Relaxed point defects in Zr3Fe5Al (P63/mmc)

Each is one defect in a periodic cell, named by the atoms that it adds and removes. Nearby atoms may have rearranged, and its site needn't be the most stable one. Unless it was free, the lattice is the bulk crystal's, which may come from another functional.

One Zr vacancy (Al12Fe60Zr35, net moment 45.6 μB), relaxed in r2SCAN:
107
Lattice="-7.5731 -4.3724 0 7.5731 -4.3724 0 0 0 24.7559" pbc="T T T"
Fe -2.53 -4.369 0.002
Fe 2.53 -4.369 0.002
Fe 0 -0.007 0.002
Zr -2.524 -1.457 0.511
Zr 2.524 -1.457 0.511
Zr 0 -5.83 0.795
Fe -2.562 -5.807 2.03
Fe 2.562 -5.807 2.03
Fe -6.312 -3.687 2.03
Fe 6.312 -3.687 2.03
Fe -3.845 -3.61 2.02
Fe -1.3 -3.622 2.03
Fe 1.3 -3.622 2.03
Fe 3.845 -3.61 2.02
Fe 0 -1.525 2.02
Zr -2.524 -1.457 3.628
Zr 2.524 -1.457 3.628
Al -2.614 -4.321 4.114
Al 2.614 -4.321 4.114
Al 0 -0.103 4.114
Zr -2.301 -7.158 4.53
Zr 2.301 -7.158 4.53
Zr 0 -3.173 4.53
Fe 0 -7.264 6.212
Fe -3.834 -5.103 6.175
Fe -1.242 -5.113 6.212
Fe 1.242 -5.113 6.212
Fe 3.834 -5.103 6.175
Fe -2.546 -2.873 6.175
Fe 2.546 -2.873 6.175
Fe -1.288 -0.768 6.175
Fe 1.288 -0.768 6.175
Zr -2.512 -7.28 7.679
Zr 2.512 -7.28 7.679
Zr 0 -2.929 7.679
Al -2.537 -4.365 8.245
Al 2.537 -4.365 8.245
Al 0 -0.014 8.245
Zr 0 -5.83 8.771
Zr -2.524 -1.457 8.764
Zr 2.524 -1.457 8.764
Fe -2.525 -5.846 10.325
Fe 2.525 -5.846 10.325
Fe -6.296 -3.636 10.325
Fe -3.805 -3.633 10.329
Fe -1.248 -3.635 10.325
Fe 1.248 -3.635 10.325
Fe 3.805 -3.633 10.329
Fe 6.296 -3.636 10.325
Fe 0 -1.479 10.329
Zr 0 -5.83 11.861
Zr -2.524 -1.457 11.857
Zr 2.524 -1.457 11.857
Fe -2.524 -4.373 12.371
Fe 2.524 -4.373 12.371
Fe 0 0 12.371
Zr -5.049 -2.915 12.89
Zr 0 -2.915 12.89
Zr 5.049 -2.915 12.89
Fe 0 -7.272 14.418
Fe -3.8 -5.109 14.417
Fe -1.249 -5.109 14.418
Fe 1.249 -5.109 14.418
Fe 3.8 -5.109 14.417
Fe -2.524 -2.899 14.417
Fe 2.524 -2.899 14.417
Fe -1.276 -0.736 14.417
Fe 1.276 -0.736 14.417
Zr -5.049 -2.915 15.986
Zr 0 -2.915 15.986
Zr 5.049 -2.915 15.986
Al -2.525 -4.372 16.508
Al 2.525 -4.372 16.508
Al 0 0 16.508
Zr 0 -5.83 17.023
Zr -2.524 -1.457 17.02
Zr 2.524 -1.457 17.02
Fe -2.524 -5.87 18.574
Fe 2.524 -5.87 18.574
Fe -6.276 -3.623 18.574
Fe -3.822 -3.623 18.573
Fe -1.227 -3.624 18.574
Fe 1.227 -3.624 18.574
Fe 3.822 -3.623 18.573
Fe 6.276 -3.623 18.574
Fe 0 -1.498 18.573
Zr 0 -5.83 20.126
Zr -2.524 -1.457 20.119
Zr 2.524 -1.457 20.119
Al 0 -8.743 20.639
Al -2.523 -4.373 20.639
Al 2.523 -4.373 20.639
Zr -2.523 -7.286 21.158
Zr 2.523 -7.286 21.158
Zr 0 -2.917 21.158
Fe 0 -7.264 22.739
Fe -3.802 -5.107 22.721
Fe -1.242 -5.112 22.739
Fe 1.242 -5.112 22.739
Fe 3.802 -5.107 22.721
Fe -2.527 -2.898 22.721
Fe 2.527 -2.898 22.721
Fe -1.276 -0.739 22.721
Fe 1.276 -0.739 22.721
Zr -2.497 -7.271 24.249
Zr 2.497 -7.271 24.249
Zr 0 -2.946 24.249

One Fe vacancy (Al12Fe59Zr36, net moment 42.6 μB), relaxed in r2SCAN:
107
Lattice="-7.5731 -4.3724 0 7.5731 -4.3724 0 0 0 24.7559" pbc="T T T"
Fe -2.524 -4.372 0
Fe 2.524 -4.372 0
Zr 0 -5.803 0.507
Zr -2.548 -1.471 0.507
Zr 2.548 -1.471 0.507
Fe -2.518 -5.845 2.034
Fe 2.518 -5.845 2.034
Fe -6.285 -3.629 2.002
Fe -3.803 -3.642 2.034
Fe -1.252 -3.63 2.034
Fe 1.252 -3.63 2.034
Fe 3.803 -3.642 2.034
Fe 6.285 -3.629 2.002
Fe 0 -1.487 2.002
Zr 0 -5.84 3.584
Zr -2.516 -1.453 3.584
Zr 2.516 -1.453 3.584
Al -2.524 -4.372 4.118
Al 2.524 -4.372 4.118
Al 0 0 4.08
Zr -5.043 -2.912 4.63
Zr 0 -2.921 4.63
Zr 5.043 -2.912 4.63
Fe 0 -7.25 6.162
Fe -3.821 -5.122 6.178
Fe -1.227 -5.12 6.178
Fe 1.227 -5.12 6.178
Fe 3.821 -5.122 6.178
Fe -2.525 -2.875 6.178
Fe 2.525 -2.875 6.178
Fe -1.294 -0.747 6.162
Fe 1.294 -0.747 6.162
Zr -5.048 -2.914 7.727
Zr 0 -2.916 7.727
Zr 5.048 -2.914 7.727
Al -2.524 -4.372 8.243
Al 2.524 -4.372 8.243
Al 0 0 8.235
Zr 0 -5.831 8.76
Zr -2.523 -1.457 8.76
Zr 2.523 -1.457 8.76
Fe -2.524 -5.846 10.332
Fe 2.524 -5.846 10.332
Fe -6.297 -3.636 10.331
Fe -3.8 -3.636 10.332
Fe -1.249 -3.636 10.332
Fe 1.249 -3.636 10.332
Fe 3.8 -3.636 10.332
Fe 6.297 -3.636 10.331
Fe 0 -1.474 10.331
Zr 0 -5.83 11.862
Zr -2.524 -1.457 11.862
Zr 2.524 -1.457 11.862
Fe -2.524 -4.372 12.378
Fe 2.524 -4.372 12.378
Fe 0 0 12.378
Zr -5.049 -2.915 12.894
Zr 0 -2.915 12.894
Zr 5.049 -2.915 12.894
Fe 0 -7.271 14.425
Fe -3.8 -5.109 14.424
Fe -1.249 -5.109 14.424
Fe 1.249 -5.109 14.424
Fe 3.8 -5.109 14.424
Fe -2.524 -2.899 14.424
Fe 2.524 -2.899 14.424
Fe -1.276 -0.737 14.425
Fe 1.276 -0.737 14.425
Zr -5.05 -2.916 15.996
Zr 0 -2.913 15.996
Zr 5.05 -2.916 15.996
Al -2.524 -4.372 16.513
Al 2.524 -4.372 16.513
Al 0 0 16.521
Zr 0 -5.829 17.029
Zr -2.525 -1.458 17.029
Zr 2.525 -1.458 17.029
Fe -2.525 -5.87 18.578
Fe 2.525 -5.87 18.578
Fe -6.279 -3.625 18.594
Fe -3.821 -3.623 18.578
Fe -1.227 -3.624 18.578
Fe 1.227 -3.624 18.578
Fe 3.821 -3.623 18.578
Fe 6.279 -3.625 18.594
Fe 0 -1.495 18.594
Zr 0 -5.824 20.126
Zr -2.53 -1.461 20.126
Zr 2.53 -1.461 20.126
Al -2.524 -4.372 20.638
Al 2.524 -4.372 20.638
Al 0 0 20.676
Zr -5.057 -2.92 21.172
Zr 0 -2.905 21.172
Zr 5.057 -2.92 21.172
Fe -3.803 -5.103 22.722
Fe -1.252 -5.115 22.722
Fe 1.252 -5.115 22.722
Fe 3.803 -5.103 22.722
Fe -2.518 -2.899 22.722
Fe 2.518 -2.899 22.722
Fe 0 -7.258 22.754
Fe -1.288 -0.743 22.754
Fe 1.288 -0.743 22.754
Zr -5.026 -2.902 24.249
Zr 0 -2.942 24.249
Zr 5.026 -2.902 24.249

One Al vacancy (Al11Fe60Zr36, net moment 45.5 μB), relaxed in r2SCAN:
107
Lattice="-7.5731 -4.3724 0 7.5731 -4.3724 0 0 0 24.7559" pbc="T T T"
Fe -2.524 -4.372 0.014
Fe 2.524 -4.372 0.014
Fe 0 0 0.049
Zr 0 -5.821 0.527
Zr -2.532 -1.462 0.527
Zr 2.532 -1.462 0.527
Fe -2.528 -5.852 2.051
Fe 2.528 -5.852 2.051
Fe -6.316 -3.647 2.09
Fe -3.804 -3.629 2.051
Fe -1.241 -3.636 2.051
Fe 1.241 -3.636 2.051
Fe 3.804 -3.629 2.051
Fe 6.316 -3.647 2.09
Fe 0 -1.451 2.09
Zr 0 -5.835 3.62
Zr -2.52 -1.455 3.62
Zr 2.52 -1.455 3.62
Al -2.524 -4.372 4.128
Al 2.524 -4.372 4.128
Zr -5.06 -2.921 4.625
Zr 0 -2.902 4.625
Zr 5.06 -2.921 4.625
Fe 0 -7.27 6.149
Fe -1.277 -0.737 6.149
Fe 1.277 -0.737 6.149
Fe -3.823 -5.129 6.177
Fe -1.22 -5.118 6.177
Fe 1.22 -5.118 6.177
Fe 3.823 -5.129 6.177
Fe -2.531 -2.87 6.177
Fe 2.531 -2.87 6.177
Zr -5.051 -2.916 7.718
Zr 0 -2.912 7.718
Zr 5.051 -2.916 7.718
Al -2.524 -4.372 8.235
Al 2.524 -4.372 8.235
Al 0 0 8.227
Zr 0 -5.827 8.759
Zr -2.527 -1.459 8.759
Zr 2.527 -1.459 8.759
Fe -2.526 -5.846 10.325
Fe 2.526 -5.846 10.325
Fe -6.297 -3.636 10.315
Fe -3.8 -3.634 10.325
Fe -1.247 -3.637 10.325
Fe 1.247 -3.637 10.325
Fe 3.8 -3.634 10.325
Fe 6.297 -3.636 10.315
Fe 0 -1.473 10.315
Zr 0 -5.831 11.854
Zr -2.524 -1.457 11.854
Zr 2.524 -1.457 11.854
Fe -2.524 -4.372 12.37
Fe 2.524 -4.372 12.37
Fe 0 0 12.366
Zr -5.049 -2.915 12.885
Zr 0 -2.915 12.885
Zr 5.049 -2.915 12.885
Fe 0 -7.272 14.414
Fe -3.8 -5.109 14.415
Fe -1.248 -5.109 14.415
Fe 1.248 -5.109 14.415
Fe 3.8 -5.109 14.415
Fe -2.525 -2.899 14.415
Fe 2.525 -2.899 14.415
Fe -1.276 -0.736 14.414
Fe 1.276 -0.736 14.414
Zr -5.049 -2.915 15.984
Zr 0 -2.915 15.984
Zr 5.049 -2.915 15.984
Al -2.524 -4.372 16.506
Al 2.524 -4.372 16.506
Al 0 0 16.505
Zr 0 -5.83 17.02
Zr -2.524 -1.457 17.02
Zr 2.524 -1.457 17.02
Fe -2.525 -5.87 18.572
Fe 2.525 -5.87 18.572
Fe -6.276 -3.624 18.572
Fe -3.821 -3.623 18.572
Fe -1.227 -3.624 18.572
Fe 1.227 -3.624 18.572
Fe 3.821 -3.623 18.572
Fe 6.276 -3.624 18.572
Fe 0 -1.498 18.572
Zr 0 -5.83 20.125
Zr -2.524 -1.457 20.125
Zr 2.524 -1.457 20.125
Al -2.524 -4.372 20.637
Al 2.524 -4.372 20.637
Al 0 0 20.639
Zr -5.049 -2.915 21.16
Zr 0 -2.914 21.16
Zr 5.049 -2.915 21.16
Fe 0 -7.275 22.734
Fe -3.8 -5.111 22.727
Fe -1.247 -5.108 22.727
Fe 1.247 -5.108 22.727
Fe 3.8 -5.111 22.727
Fe -2.526 -2.899 22.727
Fe 2.526 -2.899 22.727
Fe -1.273 -0.735 22.734
Fe 1.273 -0.735 22.734
Zr -5.051 -2.916 24.256
Zr 0 -2.912 24.256
Zr 5.051 -2.916 24.256
